Relaxed point defects in PbCa3Sr4S8 (R-3m)

Each is one defect in a periodic cell, named by the atoms that it adds and removes. Nearby atoms may have rearranged, and its site needn't be the most stable one. Unless it was free, the lattice is the bulk crystal's, which may come from another functional.

One S vacancy (Ca12Pb4S31Sr16, charge +2), loosely relaxed in r2SCAN+rVV10:
63
Lattice="-8.3329 -4.811 6.7842 0 9.6219 6.7842 -8.3329 4.811 -6.7842" pbc="T T T"
Sr -10.422 5.997 -3.393
Sr -8.146 9.515 -3.237
S -2.135 1.209 -1.676
S -10.362 8.475 -1.693
S -8.354 11.954 -1.693
S -14.558 1.24 -1.646
S -10.467 1.232 -1.64
S -6.199 1.236 -1.641
S -12.519 4.77 -1.646
S -8.326 4.828 -1.618
S -4.148 4.772 -1.612
S -6.124 8.348 -1.514
Ca -2.094 3.422 -0.131
Ca -10.423 3.601 -0.017
Ca -6.265 3.606 -0.009
Pb -12.473 7.201 0.012
Ca -8.349 7.182 0.035
Pb -4.176 7.222 0.016
S -12.518 2.416 1.613
S -8.334 2.464 1.637
S -4.132 2.462 1.6
S -10.385 6.001 1.621
S -6.275 5.991 1.64
S -8.327 9.619 1.579
Sr -12.525 -2.389 3.368
Sr -14.57 1.159 3.371
Sr -10.421 1.206 3.371
Sr -6.258 1.179 3.357
Sr -12.454 4.822 3.37
Sr -8.361 4.826 3.366
Sr -10.42 8.439 3.392
Sr -6.272 8.432 3.396
Sr -8.351 12.021 3.392
Sr -4.264 4.764 3.459
Sr -2.092 8.527 3.457
S -6.282 3.651 5.108
S -8.336 7.156 5.142
S -4.138 7.2 5.11
S -8.384 0.03 5.235
S -10.373 3.614 5.171
S -12.511 7.203 5.166
Ca -8.179 2.507 6.653
Ca -6.253 -1.201 6.778
Ca -14.561 6.046 6.819
Ca -10.422 6.03 6.774
Ca -6.252 6.046 6.785
Ca -2.085 6.015 6.787
Pb -16.641 9.604 6.795
Ca -12.496 9.632 6.766
Pb -8.35 9.632 6.767
Ca -4.194 9.607 6.785
S -8.374 -2.293 8.429
S -6.366 1.183 8.429
S -12.493 4.847 8.423
S -8.366 4.752 8.384
S -4.176 4.864 8.398
S -14.555 8.399 8.406
S -10.468 8.392 8.422
S -6.201 8.391 8.409
S -2.134 8.401 8.399
Sr -8.317 7.236 10.141
Sr -6.239 3.623 10.175
Sr -4.164 7.215 10.171

One S vacancy (Ca12Pb4S31Sr16, charge +1, atomic moments summing to 0.2 μB), loosely relaxed in r2SCAN+rVV10:
63
Lattice="-8.3329 -4.811 6.7842 0 9.6219 6.7842 -8.3329 4.811 -6.7842" pbc="T T T"
Sr -10.418 6 -3.39
Sr -8.273 9.587 -3.338
S -2.132 1.215 -1.665
S -10.37 8.46 -1.668
S -8.349 11.969 -1.671
S -14.549 1.238 -1.646
S -10.464 1.23 -1.638
S -6.201 1.232 -1.645
S -12.513 4.764 -1.644
S -8.328 4.815 -1.615
S -4.15 4.756 -1.623
S -6.22 8.402 -1.584
Ca -2.092 3.492 -0.08
Ca -12.5 0.006 -0.01
Ca -10.421 3.605 -0.01
Ca -6.257 3.605 -0.005
Pb -12.479 7.207 0.008
Ca -8.332 7.202 0.011
Pb -4.09 7.171 0.071
S -12.507 2.41 1.611
S -4.146 2.428 1.603
S -8.335 2.461 1.635
S -10.38 5.995 1.628
S -6.285 5.987 1.636
S -8.332 9.622 1.594
Sr -14.572 1.187 3.389
Sr -10.419 1.204 3.38
Sr -6.254 1.188 3.366
Sr -12.481 4.812 3.388
Sr -8.349 4.823 3.369
Sr -4.209 4.795 3.414
Sr -14.574 8.428 3.392
Sr -10.419 8.431 3.388
Sr -6.261 8.425 3.387
Sr -2.093 8.466 3.412
Sr -12.494 12.025 3.389
Sr -8.344 12.023 3.389
S -6.284 3.645 5.118
S -8.335 7.161 5.139
S -4.154 7.21 5.143
S -8.358 0.015 5.207
S -10.362 3.623 5.158
S -12.502 7.212 5.168
Ca -8.239 2.473 6.703
Ca -6.251 -1.202 6.782
Ca -14.57 6.021 6.795
Ca -10.419 6.023 6.777
Ca -6.25 6.036 6.78
Ca -2.085 6.015 6.786
Pb -16.647 9.607 6.79
Pb -8.341 9.627 6.772
Ca -4.184 9.611 6.782
S -8.359 -2.322 8.422
S -6.338 1.186 8.42
S -8.345 4.784 8.385
S -12.496 4.858 8.419
S -4.174 4.865 8.408
S -14.549 8.398 8.413
S -10.465 8.394 8.419
S -6.201 8.391 8.415
S -2.132 8.398 8.409
Sr -8.324 7.228 10.149
Sr -12.517 7.226 10.154

One Sr vacancy (Ca12Pb4S32Sr15, charge -2), relaxed in r2SCAN+rVV10:
63
Lattice="-8.3329 -4.811 6.7842 0 9.6219 6.7842 -8.3329 4.811 -6.7842" pbc="T T T"
Sr -6.27 6.025 -3.384
S -6.224 1.222 -1.663
S -2.109 1.222 -1.664
S -4.166 4.751 -1.672
S -6.303 8.466 -1.673
S -14.533 1.227 -1.639
S -10.466 1.228 -1.64
S -12.499 4.764 -1.636
S -8.343 4.795 -1.636
S -10.327 8.409 -1.556
S -8.337 11.974 -1.636
Ca -10.405 3.634 0
Ca -6.201 3.63 0.042
Ca -2.132 3.63 0.043
Ca -8.334 7.215 -0.006
Ca -6.264 10.797 -0.003
Pb -4.166 7.141 0.066
S -4.167 2.33 1.529
S -12.5 2.396 1.604
S -8.327 2.457 1.627
S -6.341 6.024 1.551
S -8.323 9.63 1.633
S -10.358 5.965 1.668
Sr -4.168 -2.389 3.389
Sr -10.396 1.216 3.4
Sr -6.198 1.292 3.393
Sr -2.134 1.294 3.394
Sr -12.498 4.81 3.388
Sr -8.233 4.81 3.389
Sr -0.102 4.807 3.392
Sr -6.193 8.33 3.389
Sr -2.138 8.328 3.389
Sr -10.401 8.404 3.38
Sr -8.331 12.026 3.387
Sr -4.168 12.004 3.391
S -8.321 -0.014 5.148
S -10.36 3.654 5.112
S -8.327 7.163 5.148
S -6.341 3.596 5.232
S -12.5 7.219 5.176
S -4.166 7.286 5.253
Pb -4.165 2.477 6.714
Ca -6.204 5.992 6.738
Ca -2.128 5.992 6.736
Ca -6.262 -1.177 6.783
Ca -8.334 2.403 6.78
Ca -10.401 5.986 6.779
Ca -12.498 9.62 6.779
Pb -8.299 9.619 6.783
Ca -4.166 9.621 6.779
Pb -0.035 9.62 6.782
S -10.324 1.214 8.334
S -8.337 -2.354 8.411
S -8.345 4.82 8.416
S -12.498 4.857 8.412
S -4.166 4.869 8.447
S -14.529 8.394 8.418
S -10.47 8.392 8.42
S -6.221 8.401 8.443
S -2.113 8.401 8.446
S -6.307 1.155 8.451
Sr -6.266 3.595 10.164
Sr -8.332 7.215 10.172

One Sr vacancy (Ca12Pb4S32Sr15, charge -1, atomic moments summing to 0.7 μB), relaxed in r2SCAN+rVV10:
63
Lattice="-8.3329 -4.811 6.7842 0 9.6219 6.7842 -8.3329 4.811 -6.7842" pbc="T T T"
Sr -6.268 6.012 -3.399
S -6.218 1.222 -1.669
S -2.114 1.221 -1.666
S -4.168 4.779 -1.653
S -14.527 1.229 -1.641
S -10.472 1.228 -1.638
S -12.5 4.789 -1.611
S -8.342 4.804 -1.635
S -6.292 8.439 -1.644
S -8.341 11.962 -1.637
S -10.349 8.389 -1.53
Ca -12.5 -0.002 0.001
Ca -4.167 0 0.002
Pb -0.035 0.001 -0.004
Ca -10.396 3.619 -0.011
Ca -6.204 3.606 0.03
Ca -2.129 3.607 0.028
Ca -8.333 7.215 0.001
Ca -6.265 10.809 0.002
Pb -4.167 7.142 0.065
S -4.166 2.34 1.53
S -6.312 6.039 1.523
S -12.498 2.409 1.607
S -8.327 2.469 1.638
S -10.377 5.987 1.638
S -8.321 9.633 1.628
Sr -4.164 -2.382 3.389
Sr -10.397 1.199 3.387
Sr -6.193 1.277 3.378
Sr -2.14 1.275 3.379
Sr -12.501 4.81 3.391
Sr -8.223 4.813 3.389
Sr -0.108 4.813 3.39
Sr -6.2 8.339 3.399
Sr -2.132 8.341 3.398
Sr -10.391 8.417 3.39
Sr -8.335 12.026 3.391
Sr -4.164 12.009 3.387
S -8.32 -0.008 5.148
S -10.373 3.628 5.138
S -8.327 7.151 5.147
S -12.498 7.216 5.17
S -4.165 7.287 5.247
S -6.316 3.577 5.257
Pb -4.166 2.481 6.714
Ca -6.2 6.011 6.748
Ca -6.269 -1.192 6.776
Ca -8.333 2.404 6.785
Ca -10.4 5.997 6.788
Ca -2.132 6.011 6.75
Pb -8.297 9.623 6.781
S -10.354 1.229 8.306
S -8.341 -2.342 8.422
S -6.289 1.177 8.422
S -12.501 4.83 8.396
S -8.343 4.822 8.412
S -4.168 4.841 8.438
S -14.531 8.387 8.417
S -10.467 8.389 8.415
S -6.223 8.395 8.446
S -2.11 8.396 8.444
Sr -6.275 3.603 10.175
Sr -8.335 7.215 10.175

One Ca vacancy (Ca11Pb4S32Sr16, charge -2), relaxed in r2SCAN+rVV10:
63
Lattice="-8.3329 -4.811 6.7842 0 9.6219 6.7842 -8.3329 4.811 -6.7842" pbc="T T T"
Sr -10.4 5.995 -3.405
Sr -12.502 2.366 -3.316
S -10.368 1.279 -1.675
S -4.161 4.762 -1.654
S -6.172 1.231 -1.645
S -2.158 1.234 -1.647
S -12.495 4.782 -1.646
S -8.322 4.838 -1.608
S -10.371 8.446 -1.649
S -6.306 8.417 -1.637
S -8.339 11.962 -1.636
Pb -16.559 0.001 0
Ca -4.162 -0.001 -0.001
Ca -14.545 3.561 -0.004
Ca -10.446 3.559 -0.001
Ca -6.251 3.605 -0.034
Pb -12.496 7.209 0.029
Ca -8.329 7.215 -0.001
Ca -10.41 10.827 0.025
S -4.166 2.414 1.612
S -12.499 2.512 1.648
S -8.319 2.47 1.633
S -10.355 6.014 1.631
S -6.29 5.981 1.648
S -8.344 9.593 1.607
S -6.292 13.153 1.666
Sr -14.542 1.175 3.296
Sr -10.452 1.181 3.295
Sr -6.259 1.182 3.383
Sr -16.65 4.811 3.391
Sr -12.494 4.812 3.392
Sr -8.349 4.811 3.391
Sr -4.161 4.809 3.391
Sr -6.26 8.436 3.397
Sr -8.327 12.028 3.389
Sr -14.54 8.441 3.485
Sr -10.454 8.438 3.488
S -6.29 -3.535 5.114
S -10.355 3.607 5.15
S -6.29 3.639 5.134
S -12.499 7.111 5.136
S -8.319 7.151 5.147
S -8.343 0.028 5.174
S -4.165 7.207 5.168
Ca -10.408 -1.208 6.755
Pb -12.498 2.412 6.754
Ca -8.329 2.405 6.783
Ca -6.253 6.016 6.813
Ca -14.549 6.057 6.785
Ca -10.448 6.061 6.781
Pb -8.435 9.62 6.784
S -8.338 -2.341 8.418
S -10.372 1.172 8.428
S -6.305 1.2 8.418
S -12.495 4.839 8.428
S -8.321 4.782 8.392
S -4.162 4.859 8.436
S -6.171 8.388 8.423
S -2.157 8.384 8.427
S -10.373 8.343 8.454
Sr -12.5 7.257 10.095
Sr -10.4 3.623 10.184
Sr -8.327 7.217 10.174

One Ca vacancy (Ca11Pb4S32Sr16, charge -1, atomic moments summing to 0.7 μB), relaxed in r2SCAN+rVV10:
63
Lattice="-8.3329 -4.811 6.7842 0 9.6219 6.7842 -8.3329 4.811 -6.7842" pbc="T T T"
Sr -10.406 6.006 -3.392
Sr -12.499 2.351 -3.297
S -4.162 4.754 -1.667
S -6.189 1.215 -1.624
S -2.139 1.217 -1.627
S -10.342 1.251 -1.635
S -12.494 4.764 -1.649
S -8.322 4.83 -1.614
S -10.37 8.449 -1.647
S -6.309 8.422 -1.639
S -8.344 11.988 -1.618
Pb -8.426 -0.001 0
Ca -14.545 3.579 0.012
Ca -10.448 3.578 0.016
Ca -6.245 3.618 -0.027
Pb -12.497 7.208 0.03
Ca -8.329 7.216 -0.002
Ca -10.415 10.814 0.021
S -8.314 2.443 1.614
S -4.166 2.413 1.61
S -12.499 2.511 1.648
S -10.352 6.011 1.633
S -6.291 5.978 1.646
S -8.343 9.6 1.612
S -6.318 13.179 1.633
Sr -14.543 1.196 3.308
Sr -10.451 1.198 3.305
Sr -6.254 1.193 3.395
Sr -16.652 4.81 3.39
Sr -12.495 4.811 3.391
Sr -8.346 4.81 3.391
Sr -4.161 4.811 3.39
Sr -6.254 8.426 3.386
Sr -8.329 12.026 3.39
Sr -14.542 8.424 3.473
Sr -10.452 8.422 3.476
S -6.317 -3.56 5.148
S -10.352 3.609 5.146
S -6.291 3.641 5.134
S -12.498 7.11 5.135
S -8.342 0.02 5.169
S -8.314 7.178 5.167
S -4.165 7.208 5.171
Ca -10.415 -1.193 6.76
Pb -12.499 2.413 6.752
Ca -8.329 2.405 6.782
Ca -14.546 6.042 6.769
Ca -10.449 6.042 6.765
Ca -6.246 6 6.807
Pb -16.567 9.621 6.782
Ca -4.162 9.621 6.782
S -8.344 -2.367 8.399
S -10.369 1.169 8.427
S -6.309 1.198 8.421
S -8.322 4.79 8.395
S -12.496 4.857 8.43
S -4.162 4.867 8.449
S -10.343 8.368 8.417
S -6.19 8.405 8.403
S -2.141 8.401 8.408
Sr -12.498 7.27 10.079
Sr -10.406 3.612 10.172
Sr -8.329 7.215 10.175

One interstitial S atom (Ca12Pb4S33Sr16, charge -2), relaxed in r2SCAN+rVV10:
65
Lattice="-8.3329 -4.811 6.7842 0 9.6219 6.7842 -8.3329 4.811 -6.7842" pbc="T T T"
Pb -8.33 4.811 -6.769
Sr -6.239 6.023 -3.338
S -4.168 4.698 -1.658
S -8.386 4.776 -1.673
S -6.346 8.474 -1.66
S -14.53 1.231 -1.646
S -10.467 1.23 -1.643
S -6.202 1.242 -1.645
S -2.129 1.24 -1.644
S -12.498 4.749 -1.646
S -10.355 8.442 -1.646
S -8.325 11.967 -1.646
Ca -12.499 0.001 -0.001
Pb -8.332 -0.001 0.014
Ca -4.166 -0.002 0.045
Ca -14.578 3.605 0.001
Ca -10.419 3.605 0
Ca -6.283 3.581 -0.035
Pb -12.499 7.211 0.017
Ca -8.376 7.202 -0.039
Ca -10.418 10.826 0.045
Pb -4.166 7.212 0.102
S -6.602 5.817 1.42
S -12.497 2.401 1.618
S -8.372 2.407 1.634
S -4.166 2.374 1.593
S -10.436 5.978 1.635
S -8.357 9.635 1.591
S -6.247 -1.205 1.698
S -12.498 9.622 1.699
S -10.417 13.227 1.698
S -4.161 7.201 2.675
Sr -10.426 1.208 3.449
Sr -6.253 1.213 3.383
Sr -2.078 1.213 3.382
Sr -4.168 4.684 3.428
Sr -12.501 4.792 3.447
Sr -8.342 4.804 3.362
Sr -10.404 8.411 3.383
Sr -6.345 8.474 3.421
Sr -8.322 12.019 3.383
S -8.276 -0.035 5.111
S -6.308 3.63 5.14
S -10.319 3.664 5.123
S -8.342 7.156 5.14
S -12.497 7.276 5.111
S -4.167 7.217 5.641
Ca -10.381 -1.232 6.746
Ca -8.288 2.391 6.744
Ca -14.59 6.054 6.745
Ca -10.409 6.052 6.748
Ca -6.248 6.015 6.828
S -10.058 1.001 8.2
S -12.502 5.208 8.21
S -8.293 -2.404 8.419
S -6.229 1.168 8.419
S -8.306 4.824 8.377
S -14.561 8.449 8.421
S -10.437 8.45 8.419
Sr -8.319 -0.008 10.146
Sr -12.497 7.227 10.147
Sr -6.256 3.599 10.167
Sr -10.316 3.669 10.203
Sr -8.343 7.211 10.167
Sr -4.165 7.214 10.156

One interstitial Sr atom (Ca12Pb4S32Sr17, charge +2), loosely relaxed in r2SCAN+rVV10:
65
Lattice="-8.3329 -4.811 6.7842 0 9.6219 6.7842 -8.3329 4.811 -6.7842" pbc="T T T"
Sr -8.317 2.429 -3.357
Sr -4.18 2.413 -3.397
Sr -6.26 6.002 -3.391
S -14.548 1.23 -1.65
S -10.227 8.44 -1.742
S -10.473 1.23 -1.648
S -6.217 1.22 -1.645
S -2.139 1.22 -1.646
S -12.509 4.706 -1.599
S -8.373 4.819 -1.611
S -4.178 4.763 -1.626
S -6.299 8.448 -1.635
Ca -6.302 3.596 -0.063
Ca -4.178 0.038 -0.013
Pb -8.396 0.07 -0.004
Ca -14.628 3.522 0.002
Ca -10.394 3.52 0.006
Ca -8.327 7.231 -0.044
Ca -10.061 11.092 0.099
Pb -12.507 6.643 0.172
S -12.515 2.402 1.609
S -4.178 2.391 1.563
S -8.344 2.454 1.633
S -10.427 5.93 1.623
S -6.397 6.021 1.575
S -8.319 9.64 1.609
S -6.224 -1.167 1.676
S -2.132 -1.168 1.675
S -12.507 9.749 1.831
Sr -4.176 4.894 2.894
Sr -8.402 4.83 3.348
Sr -8.373 -2.382 3.428
Sr -4.177 -2.361 3.418
Sr -10.435 1.192 3.391
Sr -6.277 1.224 3.369
Sr -2.079 1.226 3.37
Sr -10.432 8.44 3.396
Sr -6.283 8.446 3.363
Sr -12.507 4.757 3.457
S -6.467 3.625 5.037
S -16.604 7.197 5.092
S -12.511 7.218 5.147
S -8.417 7.196 5.094
S -4.178 7.269 5.13
S -8.319 0.008 5.171
S -10.388 3.635 5.152
Sr -4.183 4.649 5.975
Ca -10.387 -1.215 6.72
Ca -8.358 2.419 6.739
Pb -12.512 2.463 6.709
Pb -8.295 -4.744 6.781
Ca -14.53 6.035 6.782
Ca -10.492 6.034 6.782
Ca -12.512 9.614 6.788
Ca -6.631 6.289 6.886
S -8.345 -2.354 8.416
S -6.26 1.115 8.411
S -10.291 1.212 8.356
S -8.369 4.829 8.392
S -12.511 4.859 8.424
S -14.553 8.398 8.416
S -10.469 8.397 8.418
Sr -8.291 0.016 10.136
Sr -10.408 3.636 10.147
Sr -6.255 3.632 10.177

One interstitial Sr atom (Ca12Pb4S32Sr17, charge +1, atomic moments summing to 0.4 μB), loosely relaxed in r2SCAN+rVV10:
65
Lattice="-8.3329 -4.811 6.7842 0 9.6219 6.7842 -8.3329 4.811 -6.7842" pbc="T T T"
Sr -8.315 2.436 -3.362
S -10.176 8.434 -1.754
S -6.203 1.21 -1.652
S -2.156 1.209 -1.651
S -4.179 4.772 -1.65
S -6.278 8.481 -1.662
S -14.556 1.263 -1.64
S -10.467 1.263 -1.638
S -8.354 4.832 -1.624
Ca -6.291 3.603 -0.066
Ca -12.512 0.016 -0.009
Ca -4.179 0.009 -0.005
Pb -8.392 0.072 -0.006
Ca -10.421 3.589 0.003
Ca -8.297 7.247 -0.031
Ca -10.117 11.054 0.081
Pb -12.509 6.32 0.307
S -4.176 2.401 1.545
S -12.514 2.403 1.599
S -8.35 2.477 1.613
S -6.336 6.016 1.57
S -8.297 9.668 1.609
S -10.213 6.039 1.684
S -12.509 9.756 1.876
Sr -4.177 4.869 2.986
Sr -12.512 -2.39 3.379
Sr -8.376 -2.376 3.423
Sr -4.179 -2.363 3.397
Sr -14.588 1.223 3.38
Sr -10.438 1.224 3.379
Sr -6.271 1.226 3.357
Sr -2.081 1.228 3.357
Sr -12.51 4.815 3.369
Sr -8.372 4.839 3.359
Sr -6.275 8.422 3.374
Sr -10.406 8.456 3.4
S -4.177 -0.107 4.992
S -6.513 3.622 5.028
S -10.409 3.67 5.122
S -16.627 7.208 5.122
S -12.508 7.235 5.146
S -8.397 7.207 5.124
S -8.335 0.023 5.157
S -4.18 7.124 5.18
Sr -4.18 4.362 6.081
Ca -10.397 -1.205 6.715
Pb -12.51 2.463 6.699
Pb -8.297 -4.739 6.777
Ca -6.271 -1.221 6.786
Ca -8.389 2.435 6.754
Ca -14.532 6.043 6.774
Ca -10.488 6.039 6.779
Ca -6.574 6.244 6.866
S -8.339 -2.334 8.395
S -10.352 1.206 8.353
S -12.513 4.857 8.434
S -8.39 4.853 8.396
S -14.548 8.415 8.413
S -10.476 8.415 8.414
S -6.243 8.444 8.435
S -2.115 8.445 8.435
S -6.473 1.227 8.468
Sr -8.318 0.029 10.142
Sr -10.42 3.611 10.158
Sr -6.28 3.645 10.185

One interstitial Ca atom (Ca13Pb4S32Sr16, charge +2), loosely relaxed in r2SCAN+rVV10:
65
Lattice="-8.3329 -4.811 6.7842 0 9.6219 6.7842 -8.3329 4.811 -6.7842" pbc="T T T"
Sr -8.316 2.428 -3.361
Sr -6.26 6.002 -3.398
S -14.546 1.232 -1.658
S -10.476 1.23 -1.654
S -10.303 8.488 -1.717
S -6.21 1.207 -1.647
S -2.146 1.206 -1.646
S -12.51 4.718 -1.603
S -8.373 4.827 -1.611
S -4.181 4.76 -1.634
S -6.311 8.447 -1.638
Ca -6.294 3.594 -0.06
Ca -4.179 0.019 -0.007
Pb -8.39 0.058 -0.003
Ca -14.625 3.527 0.003
Ca -10.396 3.527 0.004
Ca -8.338 7.239 -0.039
Ca -10.091 11.071 0.092
Pb -12.51 6.682 0.16
S -12.512 2.403 1.607
S -4.175 2.384 1.559
S -8.341 2.46 1.637
S -10.424 5.938 1.623
S -6.387 6.021 1.567
S -8.314 9.637 1.612
S -6.228 -1.167 1.675
S -2.128 -1.166 1.674
Sr -4.178 4.881 2.934
Sr -8.376 -2.383 3.422
Sr -4.177 -2.367 3.404
Sr -10.434 1.19 3.388
Sr -6.271 1.236 3.373
Sr -2.084 1.234 3.375
Sr -8.381 4.832 3.356
Sr -10.436 8.445 3.383
Sr -6.276 8.425 3.373
Sr -4.177 12.031 3.385
Sr -12.509 4.759 3.451
S -10.375 3.637 5.144
S -6.384 3.678 5.067
S -16.607 7.2 5.095
S -12.508 7.219 5.142
S -8.416 7.199 5.097
S -8.313 0.016 5.17
S -4.178 7.147 5.171
Ca -4.178 4.614 6.001
Ca -10.393 -1.213 6.718
Ca -8.349 2.427 6.742
Pb -12.509 2.45 6.715
Pb -8.297 -4.753 6.781
Ca -14.535 6.033 6.78
Ca -10.484 6.031 6.785
Ca -12.513 9.615 6.784
Ca -6.599 6.261 6.877
S -8.351 -2.348 8.419
S -6.264 1.125 8.408
S -10.299 1.209 8.352
S -12.513 4.849 8.428
S -8.374 4.822 8.398
S -14.551 8.395 8.415
S -10.472 8.397 8.414
S -4.177 4.943 8.528
Sr -8.306 0.019 10.143
Sr -10.419 3.616 10.155
Sr -6.25 3.634 10.167

One interstitial Ca atom (Ca13Pb4S32Sr16, charge +1, atomic moments summing to 0.4 μB), loosely relaxed in r2SCAN+rVV10:
65
Lattice="-8.3329 -4.811 6.7842 0 9.6219 6.7842 -8.3329 4.811 -6.7842" pbc="T T T"
Sr -8.317 2.434 -3.365
S -6.199 1.202 -1.652
S -4.18 4.766 -1.655
S -10.262 8.487 -1.723
S -6.289 8.479 -1.664
S -2.158 1.2 -1.65
S -14.552 1.26 -1.647
S -10.469 1.26 -1.644
S -8.358 4.839 -1.624
Ca -6.287 3.604 -0.062
Ca -12.512 0.013 -0.014
Ca -4.18 -0.002 0.002
Pb -8.387 0.06 -0.006
Ca -10.424 3.594 0.003
Ca -8.31 7.255 -0.031
Ca -10.143 11.032 0.076
Pb -12.51 6.375 0.289
S -4.174 2.395 1.542
S -12.512 2.403 1.595
S -8.347 2.477 1.618
S -6.334 6.018 1.566
S -8.293 9.662 1.613
S -10.214 6.034 1.686
Sr -4.179 4.858 3.013
Sr -8.376 -2.378 3.42
Sr -4.177 -2.379 3.382
Sr -14.589 1.223 3.378
Sr -10.436 1.222 3.379
Sr -6.263 1.241 3.366
Sr -2.088 1.239 3.368
Sr -12.511 4.813 3.361
Sr -8.352 4.834 3.371
Sr -6.27 8.407 3.382
Sr -2.089 8.411 3.379
Sr -10.413 8.462 3.385
S -4.178 -0.11 4.997
S -10.396 3.669 5.119
S -6.428 3.676 5.061
S -16.627 7.209 5.122
S -12.507 7.235 5.136
S -8.398 7.208 5.125
S -8.328 0.03 5.157
S -4.176 7.035 5.207
Ca -4.179 4.342 6.093
Ca -10.399 -1.204 6.716
Pb -12.509 2.454 6.703
Pb -8.301 -4.75 6.777
Ca -6.267 -1.217 6.788
Ca -8.376 2.442 6.756
Ca -14.537 6.041 6.771
Ca -10.483 6.037 6.778
Ca -6.545 6.222 6.859
S -10.355 1.206 8.35
S -8.344 -2.333 8.401
S -12.514 4.849 8.436
S -8.391 4.849 8.399
S -14.546 8.412 8.413
S -10.477 8.413 8.414
S -6.244 8.447 8.439
S -2.114 8.448 8.437
S -6.472 1.221 8.471
S -4.178 4.946 8.561
Sr -8.335 0.023 10.154
Sr -6.273 3.647 10.171
Sr -12.51 7.224 10.163

One interstitial Pb atom (Ca12Pb5S32Sr16, charge +4), loosely relaxed in r2SCAN+rVV10:
65
Lattice="-8.3329 -4.811 6.7842 0 9.6219 6.7842 -8.3329 4.811 -6.7842" pbc="T T T"
Sr -8.296 2.423 -3.352
Sr -6.245 5.979 -3.386
S -14.516 1.221 -1.671
S -10.481 1.219 -1.67
S -6.189 1.178 -1.634
S -2.143 1.179 -1.635
S -12.499 4.737 -1.601
S -8.387 4.833 -1.595
S -4.166 4.751 -1.617
S -6.351 8.44 -1.635
Ca -6.282 3.59 -0.069
Pb -16.612 0.054 0.005
Pb -8.386 0.053 0.005
Ca -4.165 0.053 0.032
Ca -14.629 3.478 0.008
Ca -10.369 3.479 0.008
Ca -8.304 7.224 -0.02
Ca -10.027 11.119 0.107
Pb -12.499 6.522 0.219
S -12.499 2.412 1.611
S -4.166 2.38 1.587
S -10.428 5.945 1.625
S -6.384 6.033 1.561
S -8.328 9.613 1.618
S -6.21 -1.159 1.682
S -2.122 -1.16 1.685
S -8.319 2.47 1.658
Sr -4.166 4.904 2.871
Sr -8.383 4.858 3.332
Sr -8.367 -2.389 3.432
Sr -4.166 -2.328 3.423
Sr -10.42 1.169 3.398
Sr -6.269 1.219 3.358
Sr -2.062 1.218 3.358
Sr -14.579 8.439 3.42
Sr -10.417 8.438 3.419
Sr -6.275 8.427 3.362
Sr -4.166 12.025 3.39
Sr -12.499 4.721 3.503
S -10.314 3.63 5.148
S -6.329 3.759 5.076
S -1.999 3.758 5.074
S -16.589 7.201 5.085
S -12.498 7.205 5.135
S -8.407 7.202 5.087
S -8.278 0.022 5.188
S -4.164 6.944 5.236
Pb -4.164 4.453 6.076
Ca -10.383 -1.221 6.715
Pb -12.5 2.446 6.705
Ca -8.361 2.413 6.763
Ca -14.523 6.027 6.796
Ca -10.474 6.027 6.796
Ca -12.499 9.596 6.803
Ca -6.635 6.305 6.891
S -10.281 1.222 8.344
S -8.346 -2.34 8.443
S -6.238 1.135 8.41
S -12.498 4.825 8.442
S -8.336 4.801 8.401
S -14.547 8.381 8.418
S -10.451 8.383 8.419
S -4.166 4.983 8.472
Sr -8.281 0.048 10.116
Sr -10.389 3.615 10.147

One interstitial Pb atom (Ca12Pb5S32Sr16, charge +2), relaxed in r2SCAN+rVV10:
65
Lattice="-8.3329 -4.811 6.7842 0 9.6219 6.7842 -8.3329 4.811 -6.7842" pbc="T T T"
Sr -8.318 2.429 -3.369
Sr -6.258 6.003 -3.396
S -14.544 1.232 -1.659
S -10.473 1.231 -1.655
S -10.202 8.42 -1.724
S -6.217 1.229 -1.649
S -2.138 1.226 -1.647
S -12.509 4.715 -1.611
S -8.368 4.817 -1.612
S -4.182 4.766 -1.632
S -6.295 8.446 -1.637
Ca -6.291 3.6 -0.056
Ca -4.176 0.046 -0.016
Pb -8.384 0.061 -0.01
Ca -10.385 3.517 0
Ca -8.308 7.227 -0.037
Ca -10.099 11.082 0.074
Pb -12.508 6.621 0.176
S -12.514 2.41 1.599
S -4.177 2.397 1.575
S -8.345 2.452 1.629
S -10.418 5.937 1.624
S -6.388 6.018 1.587
S -8.324 9.64 1.603
S -6.222 -1.176 1.668
S -2.132 -1.169 1.669
S -12.505 9.74 1.826
Sr -4.177 4.896 2.957
Sr -12.508 -2.393 3.384
Sr -8.375 -2.385 3.415
Sr -4.174 -2.355 3.412
Sr -10.438 1.186 3.386
Sr -6.283 1.219 3.36
Sr -2.072 1.225 3.362
Sr -8.395 4.823 3.351
Sr -10.417 8.44 3.402
Sr -6.272 8.451 3.364
Sr -12.507 4.757 3.459
S -10.391 3.631 5.147
S -6.486 3.597 5.054
S -16.611 7.195 5.089
S -12.507 7.22 5.141
S -8.403 7.19 5.09
S -4.169 7.291 5.14
S -8.322 0.002 5.168
Pb -4.179 4.576 6.026
Ca -10.399 -1.21 6.721
Ca -8.375 2.41 6.744
Pb -12.51 2.452 6.72
Pb -8.301 -4.748 6.774
Ca -6.302 -1.291 6.779
Ca -14.537 6.035 6.777
Ca -10.48 6.031 6.778
Ca -12.51 9.616 6.783
Ca -6.584 6.268 6.859
S -8.345 -2.352 8.412
S -6.264 1.123 8.408
S -10.301 1.204 8.367
S -8.356 4.827 8.383
S -12.51 4.866 8.416
S -14.552 8.4 8.409
S -10.468 8.397 8.407
Sr -8.291 0.017 10.136
Sr -10.41 3.642 10.144
Sr -6.263 3.629 10.184
